Relaxed structures from a DFT study of the aqueous oxidation of the Si-Si bond of SiH(SiH3)2-SiH3 (a cluster model of silicon) by HO2⁻; 3 further explicit waters, multistep oxidation

They can include metastable forms and fragments. Learned potentials proposed many of the starting structures.

The reactants' complex (17 H, 5 O and 4 Si atoms, charge -1, singlet), relaxed in B3LYP-D4 in a continuum of water:
26
pbc="F F F"
Si -2.696 0.065 0.405
Si -1.108 1.781 0.409
Si -0.34 2.236 -1.753
Si 0.669 1.276 1.858
O -0.469 -1.336 -2.023
O -0.077 -0.737 -0.747
O 0.04 -2.819 0.788
O 2.495 -0.52 -1.031
O 2.813 -2.456 0.962
H -4.02 0.575 0.874
H -2.932 -0.474 -0.962
H -2.329 -1.049 1.315
H -1.743 3.025 0.951
H 1.114 1.969 -1.892
H -0.547 3.676 -2.087
H -1.074 1.448 -2.776
H 0.819 -0.185 2.066
H 1.958 1.804 1.335
H 0.437 1.9 3.19
H -1.387 -1.033 -2.125
H -0.48 -2.623 1.581
H -0.048 -1.985 0.205
H 1.481 -0.552 -0.942
H 2.733 0.41 -0.906
H 1.852 -2.664 1.012
H 2.84 -1.734 0.293

The products' complex (17 H, 5 O and 4 Si atoms, charge -1, singlet), relaxed in B3LYP-D4 in a continuum of water:
26
pbc="F F F"
Si 2.14 2.409 -0.723
Si 1.898 0.56 0.716
Si 0.516 1.147 2.532
Si -1.901 -1.939 1.231
O -1.166 -1.142 0.032
O 1.323 -0.768 -0.089
O -1.955 1.295 -0.725
O -1.509 -1.715 -2.537
O 1.161 -0.881 -2.891
H 2.717 3.561 0.023
H 3.047 2.098 -1.863
H 0.828 2.831 -1.281
H 3.248 0.225 1.253
H 1.232 2.113 3.409
H -0.743 1.793 2.074
H 0.152 -0.045 3.346
H -2.846 -2.979 0.72
H -2.702 -1.034 2.111
H -0.929 -2.644 2.12
H 0.3 -0.944 -0.024
H -1.699 1.902 -0.016
H -1.664 0.396 -0.404
H -1.604 -2.674 -2.631
H -1.425 -1.556 -1.551
H 0.227 -1.188 -2.902
H 1.354 -0.823 -1.931

An intermediate (17 H, 5 O and 4 Si atoms, charge -1, singlet), relaxed in B3LYP-D4 in a continuum of water:
26
pbc="F F F"
Si 1.441 0.736 -2.48
Si 0.495 1.071 -0.362
Si 1.008 3.259 0.301
Si 1.566 -0.433 1.121
O -0.145 -1.396 1.091
O -0.111 -2.607 1.905
O -3.601 -1.129 -0.526
O -2.455 -0.279 1.918
O -1.157 -2.365 -1.223
H 1.083 1.803 -3.456
H 2.926 0.69 -2.388
H 0.983 -0.564 -3.051
H -0.984 0.982 -0.537
H 2.476 3.493 0.248
H 0.559 3.529 1.695
H 0.361 4.272 -0.581
H 1.429 -0.295 2.603
H 2.196 -1.705 0.639
H 2.873 0.404 1.016
H 0.458 -3.201 1.382
H -2.799 -1.572 -0.879
H -3.297 -0.777 0.34
H -2.335 0.682 1.954
H -1.566 -0.637 1.651
H -0.72 -1.988 -0.412
H -0.683 -1.972 -1.971

An intermediate (17 H, 5 O and 4 Si atoms, charge -1, singlet), relaxed in B3LYP-D4 in a continuum of water:
26
pbc="F F F"
Si -1.785 -1.891 -1.546
Si -0.306 -0.095 -1.279
Si 1.998 -0.449 -1.591
Si -1.16 2.068 -1.003
O -1.256 -0.361 1.387
O -0.015 -0.409 0.62
O 1.663 1.372 1.77
O 0.909 -2.873 1.255
O -0.695 1.732 3.13
H -1.229 -2.846 -2.551
H -2.117 -2.699 -0.337
H -3.083 -1.415 -2.112
H -0.401 0.147 -2.847
H 2.185 -1.547 -2.585
H 2.604 0.772 -2.199
H 2.841 -0.798 -0.412
H -1.312 2.6 0.381
H -2.501 2.176 -1.65
H -0.28 3.034 -1.727
H -1.109 0.407 1.994
H 2.363 0.897 2.241
H 1.121 0.667 1.326
H 0.592 -1.964 1.013
H 1.87 -2.83 1.15
H 0.223 1.764 2.77
H -1.117 2.54 2.799
